Relaxed surfaces of Bi4Se5S (P21/m)

Miller indices refer to the conventional cell with roughly a = 11.7 Å, b = 4.1 Å, c = 11.5 Å, beta = 90.2°. A slab's termination, or an adsorbate's site, needn't be the most stable one. Unless it was free, the lattice is the bulk crystal's, which may come from another functional.

A (100) slab (8 Bi, 2 S and 10 Se atoms), relaxed in r2SCAN+rVV10 with the first 6 atoms held:
20
Lattice="4.094 0 0 0 11.4674 0 0 0 25.5648" pbc="T T F"
Se 3.071 5.26 11.349
Bi 3.071 0.557 11.701
Se 1.024 2.402 12.426
Se 3.071 8.101 13.249
Bi 1.024 6.259 14.004
Se 1.024 10.998 14.328
Se 3.071 9.362 7.117
Se 1.024 6.311 8.097
Bi 1.024 11.034 8.058
Se 3.071 1.682 9.2
Bi 3.071 7.623 9.412
Bi 1.024 3.863 10.044
Se 1.024 9.987 10.509
S 3.071 4.432 15.202
Bi 3.071 9.566 15.589
Bi 1.024 2.019 16.171
S 1.024 7.422 16.335
Se 3.071 0.726 17.476
Bi 3.071 5.471 17.511
Se 1.024 3.784 18.432

A (301) slab (24 Bi, 6 S and 30 Se atoms), relaxed in r2SCAN+rVV10 with the first 28 atoms held:
60
Lattice="4.094 0 0 0 36.2954 0 0 0 28.4028" pbc="T T F"
Bi 1.024 10.537 11.842
Bi 3.071 24.264 12.009
Se 1.024 22.276 12.117
Bi 3.071 6.821 12.344
Bi 1.024 18.062 12.29
Se 3.071 2.607 12.518
Bi 1.024 0.619 12.625
Bi 3.071 14.346 12.792
Bi 1.024 32.457 13.142
S 3.071 34.808 13.198
Se 1.024 8.325 13.636
Se 3.071 11.378 13.557
Se 3.071 30.726 13.915
Se 3.071 19.507 14.111
Se 1.024 16.207 14.291
Se 1.024 4.988 14.488
Se 1.024 24.336 14.845
Se 3.071 27.389 14.767
S 1.024 0.906 15.204
Bi 3.071 3.257 15.261
Bi 1.024 21.368 15.611
Bi 3.071 35.095 15.778
Se 1.024 33.107 15.885
Bi 3.071 17.652 16.113
Bi 1.024 28.892 16.059
Se 3.071 13.438 16.286
Bi 1.024 11.45 16.394
Bi 3.071 25.176 16.561
Se 3.071 5.145 7.395
Bi 1.024 6.671 8.601
Se 3.071 28.122 8.689
Bi 1.024 26.18 8.996
Se 1.024 1.262 9.338
S 3.071 24.049 9.445
Bi 1.024 21.625 9.484
Bi 3.071 3.12 9.581
Se 3.071 19.836 9.779
Se 3.071 8.513 10.226
Se 1.024 30.674 10.639
Se 1.024 5.15 10.797
Se 3.071 16.547 11.04
Se 1.024 13.448 11.084
Bi 3.071 28.942 11.378
S 1.024 26.42 11.522
S 3.071 9.294 16.881
Bi 1.024 6.772 17.025
Se 3.071 22.266 17.318
Se 1.024 19.167 17.362
Se 3.071 30.564 17.606
Se 3.071 5.04 17.764
Se 1.024 27.201 18.176
Se 1.024 15.878 18.624
Bi 1.024 32.594 18.821
Bi 3.071 14.089 18.919
S 1.024 11.665 18.958
Se 3.071 34.452 19.065
Bi 3.071 9.534 19.407
Se 1.024 7.592 19.714
Bi 3.071 29.043 19.802
Se 1.024 30.569 21.008

A (201) slab (16 Bi, 4 S and 20 Se atoms), relaxed in r2SCAN+rVV10 with the first 20 atoms held:
40
Lattice="4.094 0 0 0 25.7423 0 0 0 24.7819" pbc="T T F"
Se 1.024 21.14 10.436
Bi 3.071 1.477 10.483
Bi 1.024 5.227 10.53
Se 1.024 17.714 10.791
Se 3.071 24.171 10.805
S 1.024 13.571 10.902
Se 1.024 9.421 10.976
Bi 3.071 11.403 11.16
Bi 3.071 15.889 11.302
Se 1.024 3.099 12.238
Se 3.071 6.389 12.544
Bi 1.024 19.341 13.48
Bi 1.024 23.827 13.622
Se 3.071 0.067 13.806
S 3.071 21.659 13.88
Se 1.024 11.059 13.976
Se 3.071 17.516 13.991
Bi 3.071 4.261 14.252
Bi 1.024 8.011 14.299
Se 3.071 14.09 14.346
Se 3.071 22.247 7.211
Se 3.071 7.326 8.32
Bi 1.024 9.143 8.278
Bi 1.024 13.694 8.367
Se 3.071 15.645 8.464
Se 1.024 0.911 8.615
S 3.071 11.533 8.572
Bi 3.071 20.204 8.846
Bi 1.024 23.757 8.922
Se 3.071 3.919 9.072
Se 1.024 5.569 15.71
Bi 3.071 11.473 15.86
Bi 1.024 15.026 15.936
Se 3.071 8.577 16.167
S 1.024 23.697 16.21
Se 1.024 19.586 16.318
Bi 3.071 21.536 16.415
Bi 3.071 0.345 16.504
Se 1.024 2.162 16.462
Se 1.024 12.984 17.571

A (20-1) slab (16 Bi, 4 S and 20 Se atoms), relaxed in r2SCAN+rVV10 with the first 18 atoms held:
40
Lattice="4.094 0 0 0 25.9601 0 0 0 24.6401" pbc="T T F"
Bi 1.024 11.097 10.474
Bi 3.071 7.369 10.575
Se 1.024 14.234 10.685
Se 3.071 20.699 10.695
Se 3.071 3.218 10.946
Se 3.071 24.89 10.945
Bi 1.024 1.246 11.149
Bi 1.024 22.522 11.265
S 3.071 9.439 12.141
S 1.024 6.336 12.499
Bi 3.071 19.213 13.376
Bi 3.071 14.529 13.491
Se 1.024 12.557 13.694
Se 1.024 16.845 13.695
Se 1.024 21.036 13.945
Se 3.071 1.541 13.955
Bi 1.024 8.406 14.065
Bi 3.071 4.678 14.166
S 1.024 16.219 7.359
Bi 3.071 3.543 8.243
Se 1.024 5.357 8.331
Bi 3.071 24.704 8.283
Se 1.024 1.061 8.43
Se 1.024 22.766 8.39
Se 3.071 11.694 8.64
Bi 3.071 14.652 8.836
Bi 1.024 18.146 8.921
Se 1.024 8.676 9.093
Se 3.071 17.162 10.498
Se 1.024 24.573 14.142
Se 3.071 7.099 15.547
Bi 3.071 23.589 15.72
Bi 1.024 1.122 15.804
Se 1.024 4.081 16
Se 3.071 14.714 16.21
Se 3.071 10.418 16.309
Se 3.071 18.969 16.25
Bi 1.024 12.232 16.397
Bi 1.024 17.031 16.357
S 3.071 25.516 17.281
